Relaxed structures: Ibam Ba2ZnSb2(010) on P-3m1 Hf2N2S(01-11)

2 cells of Ba2ZnSb2(010) on 4 of Hf2N2S(01-11), with [001] along [2-1-10]; the film is strained by +2.5% and −1.4% in the plane and +0.1% along its normal. The learned potential PET-MAD placed the film on the substrate, for up to three pairs of terminations. DFT then relaxed up to 6 Å on each side of the interface, with the rest of the substrate held and the rest of the film rigid, and the same atoms of each slab alone.

The interface (32 Ba, 64 Hf, 64 N, 32 S, 32 Sb and 16 Zn atoms), relaxed in r2SCAN+rVV10:
240
Lattice="-7.1416 0 0 0 -14.2048 0 0 0 64" pbc="T T F"
N -3.577 -8.672 7.735
N -0.006 -8.672 7.735
N -5.362 -1.57 7.735
N -1.791 -1.57 7.735
S -7.137 -11.942 8.363
S -3.566 -11.942 8.363
Hf -5.361 -9.536 8.409
Hf -1.791 -9.536 8.409
S -5.351 -4.84 8.363
S -1.781 -4.84 8.363
Hf -3.576 -2.434 8.409
Hf -0.005 -2.434 8.409
Hf -5.363 -13.979 8.752
Hf -1.793 -13.979 8.752
Hf -3.578 -6.877 8.752
Hf -0.007 -6.877 8.752
N -5.362 -7.707 9.485
N -1.791 -7.707 9.485
N -3.577 -0.604 9.485
N -0.006 -0.604 9.485
N -5.355 -10.207 10.427
N -1.784 -10.207 10.427
N -7.14 -3.105 10.427
N -3.57 -3.105 10.427
Hf -3.571 -11.082 11.153
Hf 0 -11.082 11.153
Hf -5.356 -3.979 11.153
Hf -1.785 -3.979 11.153
S -5.358 -13.209 11.342
S -1.787 -13.209 11.342
S -3.572 -6.106 11.342
S -0.002 -6.106 11.342
Hf -5.356 -8.292 11.468
Hf -1.785 -8.292 11.468
Hf -3.57 -1.189 11.468
Hf 0.001 -1.189 11.468
N -7.141 -9.152 12.144
N -3.57 -9.152 12.144
N -5.356 -2.049 12.144
N -1.785 -2.049 12.144
N -3.571 -11.574 13.249
N 0 -11.574 13.249
N -5.356 -4.471 13.249
N -1.785 -4.471 13.249
Hf -5.356 -12.423 13.983
Hf -1.785 -12.423 13.983
Hf -3.571 -5.321 13.983
Hf 0 -5.321 13.983
S -5.356 -7.473 14.087
S -1.785 -7.473 14.087
S -3.571 -0.37 14.087
S 0 -0.37 14.087
Hf -3.571 -9.625 14.191
Hf 0 -9.625 14.191
Hf -5.356 -2.522 14.191
Hf -1.785 -2.522 14.191
N -5.356 -10.474 14.926
N -1.785 -10.474 14.926
N -3.571 -3.372 14.926
N 0 -3.372 14.926
N -5.356 -12.92 16.033
N -1.785 -12.92 16.033
N -3.571 -5.818 16.033
N 0 -5.818 16.033
Hf -3.571 -13.769 16.767
Hf 0 -13.769 16.767
Hf -5.356 -6.667 16.767
Hf -1.785 -6.667 16.767
S -3.571 -8.819 16.871
S 0 -8.819 16.871
S -5.356 -1.717 16.871
S -1.785 -1.717 16.871
Hf -5.356 -10.971 16.975
Hf -1.785 -10.971 16.975
Hf -3.571 -3.869 16.975
Hf 0 -3.869 16.975
N -3.571 -11.82 17.71
N 0 -11.82 17.71
N -5.356 -4.718 17.71
N -1.785 -4.718 17.71
N -5.356 -7.164 18.817
N -1.785 -7.164 18.817
N -3.571 -0.062 18.817
N 0 -0.062 18.817
Hf -3.571 -8.013 19.551
Hf 0 -8.013 19.551
Hf -5.356 -0.911 19.551
Hf -1.785 -0.911 19.551
S -5.356 -10.165 19.655
S -1.785 -10.165 19.655
S -3.571 -3.063 19.655
S 0 -3.063 19.655
Hf -3.571 -12.318 19.759
Hf 0 -12.318 19.759
Hf -5.356 -5.215 19.759
Hf -1.785 -5.215 19.759
N -5.356 -13.167 20.494
N -1.785 -13.167 20.494
N -3.571 -6.064 20.494
N 0 -6.064 20.494
N -3.571 -8.511 21.601
N 0 -8.511 21.601
N -5.356 -1.408 21.601
N -1.785 -1.408 21.601
Hf -5.356 -9.36 22.335
Hf -1.785 -9.36 22.335
Hf -3.571 -2.257 22.335
Hf 0 -2.257 22.335
S -3.571 -11.512 22.439
S 0 -11.512 22.439
S -5.356 -4.41 22.439
S -1.785 -4.41 22.439
Hf -5.356 -13.664 22.543
Hf -1.785 -13.664 22.543
Hf -3.571 -6.562 22.543
Hf 0 -6.562 22.543
N -5.356 -7.411 23.277
N -1.785 -7.411 23.277
N -3.571 -0.309 23.277
N 0 -0.309 23.277
N -5.368 -9.857 24.383
N -1.777 -9.842 24.382
N -7.13 -2.755 24.384
N -3.58 -2.74 24.383
Hf -3.561 -10.711 25.045
Hf -1.796 -3.609 25.047
Hf -0.02 -10.694 25.113
Hf -5.336 -3.593 25.113
S -5.371 -12.853 25.188
S -1.793 -12.881 25.207
S -3.564 -5.779 25.206
S -7.128 -5.75 25.188
Hf -5.355 -7.903 25.346
Hf -0.001 -0.801 25.346
Hf -1.783 -7.9 25.364
Hf -3.574 -0.798 25.365
N -3.574 -8.771 26.044
N -1.783 -1.668 26.045
N -7.133 -8.765 26.111
N -5.365 -1.663 26.111
N -3.554 -11.269 27.063
N -0.065 -11.254 27.139
N -5.29 -4.153 27.139
N -1.805 -4.168 27.066
Hf -5.375 -12.116 27.718
Hf -7.123 -5.015 27.715
Hf -1.827 -12.035 27.984
Hf -3.621 -9.42 28.02
Hf -3.53 -4.932 27.993
Hf -1.735 -2.317 28.022
S -3.608 -14.152 28.122
S -0.029 -14.153 28.118
S -5.328 -7.053 28.118
S -1.75 -7.051 28.122
Hf -7.133 -9.338 28.163
Hf -5.366 -2.238 28.161
N -5.353 -10.337 28.816
N -1.832 -10.116 28.827
N -0.003 -3.237 28.814
N -3.525 -3.009 28.827
Ba -6.166 -11.545 31.337
Ba -2.613 -8.69 31.276
Ba -6.376 -4.438 31.34
Ba -2.785 -1.582 31.278
Sb -2.554 -12.264 31.545
Sb -2.843 -5.162 31.536
Sb -6.413 -8.072 31.631
Sb -6.125 -0.969 31.637
Zn -0.841 -13.725 33.123
Zn -4.557 -6.624 33.116
Zn -4.397 -13.724 33.167
Zn -1 -6.623 33.161
Sb -6.185 -12.258 34.721
Sb -2.79 -8.074 34.734
Sb -6.355 -5.157 34.719
Sb -2.607 -0.972 34.738
Ba -2.638 -11.626 35.073
Ba -6.318 -8.701 35.108
Ba -2.76 -4.525 35.069
Ba -6.222 -1.599 35.111
Ba -6.272 -12.271 38.296
Ba -2.701 -8.062 38.297
Ba -6.272 -5.169 38.296
Ba -2.701 -0.96 38.297
Sb -2.702 -11.623 38.678
Sb -6.273 -8.71 38.678
Sb -2.702 -4.521 38.678
Sb -6.273 -1.607 38.678
Zn -4.488 -10.165 40.238
Zn -0.914 -10.17 40.239
Zn -4.488 -3.063 40.238
Zn -0.914 -3.067 40.239
Sb -6.272 -11.623 41.799
Sb -2.701 -8.711 41.798
Sb -6.272 -4.521 41.799
Sb -2.701 -1.608 41.798
Ba -2.702 -12.271 42.18
Ba -6.273 -8.062 42.18
Ba -2.702 -5.169 42.18
Ba -6.273 -0.96 42.18
Ba -6.272 -11.614 45.39
Ba -2.701 -8.72 45.389
Ba -6.272 -4.511 45.39
Ba -2.701 -1.617 45.389
Sb -2.702 -12.261 45.772
Sb -6.273 -8.072 45.772
Sb -2.702 -5.158 45.772
Sb -6.273 -0.97 45.772
Zn -4.485 -13.721 47.332
Zn -0.917 -13.716 47.331
Zn -4.485 -6.619 47.332
Zn -0.917 -6.614 47.331
Sb -6.272 -12.262 48.891
Sb -2.701 -8.072 48.892
Sb -6.272 -5.16 48.891
Sb -2.701 -0.97 48.892
Ba -2.702 -11.613 49.273
Ba -6.272 -8.72 49.273
Ba -2.702 -4.511 49.273
Ba -6.272 -1.618 49.273
Ba -6.264 -12.275 52.436
Ba -2.704 -8.052 52.433
Ba -6.264 -5.172 52.436
Ba -2.704 -0.949 52.433
Sb -2.696 -11.623 52.859
Sb -6.269 -8.701 52.858
Sb -2.696 -4.521 52.859
Sb -6.269 -1.599 52.858
Zn -4.485 -10.161 54.368
Zn -0.913 -10.158 54.364
Zn -4.485 -3.058 54.368
Zn -0.913 -3.055 54.364
Sb -6.267 -11.62 55.928
Sb -2.698 -8.694 55.927
Sb -6.267 -4.517 55.928
Sb -2.698 -1.592 55.927
Ba -2.694 -12.213 56.278
Ba -6.271 -8.107 56.279
Ba -2.694 -5.111 56.278
Ba -6.271 -1.005 56.279

The strained slab of Ibam Ba2ZnSb2(010) alone (32 Ba, 32 Sb and 16 Zn atoms), relaxed in r2SCAN+rVV10:
80
Lattice="-7.1416 0 0 0 -14.2048 0 0 0 38.4" pbc="T T F"
Ba -6.271 -11.666 6.712
Ba -2.701 -8.641 6.71
Ba -6.272 -4.564 6.711
Ba -2.7 -1.538 6.711
Sb -2.7 -12.221 7.036
Sb -6.271 -8.086 7.035
Sb -2.701 -5.118 7.035
Sb -6.271 -0.984 7.035
Zn -4.485 -13.705 8.591
Zn -0.914 -13.705 8.591
Zn -4.486 -6.603 8.59
Zn -0.916 -6.603 8.591
Sb -6.271 -12.242 10.137
Sb -2.701 -8.067 10.137
Sb -6.272 -5.139 10.137
Sb -2.7 -0.965 10.137
Ba -2.701 -11.611 10.518
Ba -6.272 -8.699 10.516
Ba -2.702 -4.508 10.518
Ba -6.272 -1.597 10.516
Ba -6.28 -12.266 13.713
Ba -2.709 -8.057 13.715
Ba -6.28 -5.164 13.713
Ba -2.709 -0.955 13.715
Sb -2.71 -11.619 14.096
Sb -6.281 -8.705 14.096
Sb -2.71 -4.516 14.096
Sb -6.281 -1.603 14.096
Zn -4.496 -10.161 15.655
Zn -0.922 -10.165 15.656
Zn -4.496 -3.058 15.655
Zn -0.922 -3.063 15.656
Sb -6.28 -11.619 17.216
Sb -2.709 -8.706 17.215
Sb -6.28 -4.516 17.216
Sb -2.709 -1.604 17.215
Ba -2.71 -12.267 17.598
Ba -6.281 -8.057 17.598
Ba -2.71 -5.164 17.598
Ba -6.281 -0.955 17.598
Ba -6.28 -11.609 20.808
Ba -2.709 -8.715 20.806
Ba -6.28 -4.506 20.808
Ba -2.709 -1.613 20.806
Sb -2.71 -12.256 21.189
Sb -6.281 -8.067 21.189
Sb -2.71 -5.154 21.189
Sb -6.281 -0.965 21.189
Zn -4.493 -13.716 22.749
Zn -0.926 -13.712 22.749
Zn -4.493 -6.614 22.749
Zn -0.926 -6.609 22.749
Sb -6.28 -12.257 24.309
Sb -2.709 -8.067 24.309
Sb -6.28 -5.155 24.309
Sb -2.709 -0.965 24.309
Ba -2.71 -11.608 24.691
Ba -6.281 -8.716 24.691
Ba -2.71 -4.506 24.691
Ba -6.281 -1.613 24.691
Ba -6.272 -12.27 27.854
Ba -2.712 -8.047 27.851
Ba -6.272 -5.168 27.854
Ba -2.712 -0.944 27.851
Sb -2.704 -11.619 28.276
Sb -6.278 -8.696 28.276
Sb -2.704 -4.516 28.276
Sb -6.278 -1.594 28.276
Zn -4.493 -10.156 29.785
Zn -0.922 -10.153 29.782
Zn -4.493 -3.053 29.785
Zn -0.922 -3.05 29.782
Sb -6.276 -11.615 31.345
Sb -2.706 -8.69 31.345
Sb -6.276 -4.513 31.345
Sb -2.706 -1.587 31.345
Ba -2.703 -12.209 31.695
Ba -6.279 -8.103 31.696
Ba -2.703 -5.106 31.695
Ba -6.279 -1 31.696
